Relaxed structures from a DFT study of gaseous Ag(MeCp); name: (methylcyclopentadienyl)silver

They can include metastable forms and fragments. An ion may have rearranged or come apart. Learned potentials proposed many of the starting structures.

The neutral form of Ag(MeCp) (1 Ag, 6 C and 7 H atoms, singlet), relaxed in ωB97X-D3(BJ):
14
pbc="F F F"
Ag 1.066 1.613 2.086
C 0.518 -1.085 0.237
C -0.522 -0.208 -0.223
C -1.949 -0.611 -0.476
C 0.015 1.065 -0.367
C 1.421 1.025 0.031
C 1.696 -0.368 0.379
H 0.389 -2.15 0.448
H -2.518 0.21 -0.938
H -2.468 -0.893 0.457
H -2.006 -1.481 -1.15
H -0.502 1.943 -0.761
H 2.181 1.708 -0.364
H 2.679 -0.766 0.641

The cation of Ag(MeCp) (1 Ag, 6 C and 7 H atoms, charge +1, doublet), relaxed in ωB97X-D3(BJ):
14
pbc="F F F"
Ag -0.082 1.942 1.796
C 0.573 -1.149 0.242
C -0.472 -0.204 -0.095
C -1.898 -0.538 -0.332
C 0.149 1.097 -0.264
C 1.553 0.892 -0.109
C 1.782 -0.499 0.235
H 0.403 -2.205 0.462
H -2.534 0.355 -0.398
H -2.284 -1.216 0.445
H -1.981 -1.087 -1.288
H -0.299 1.911 -0.844
H 2.332 1.636 -0.296
H 2.759 -0.935 0.447

The anion of Ag(MeCp) (1 Ag, 6 C and 7 H atoms, charge -1, doublet), relaxed in ωB97X-D3(BJ):
14
pbc="F F F"
Ag 0.887 1.419 2.243
C 0.537 -1.089 0.182
C -0.5 -0.225 -0.258
C -1.949 -0.6 -0.442
C 0.052 1.062 -0.428
C 1.441 1.007 -0.08
C 1.733 -0.344 0.291
H 0.418 -2.15 0.425
H -2.476 0.148 -1.06
H -2.492 -0.667 0.519
H -2.058 -1.578 -0.944
H -0.485 1.948 -0.779
H 2.177 1.799 -0.246
H 2.715 -0.732 0.575
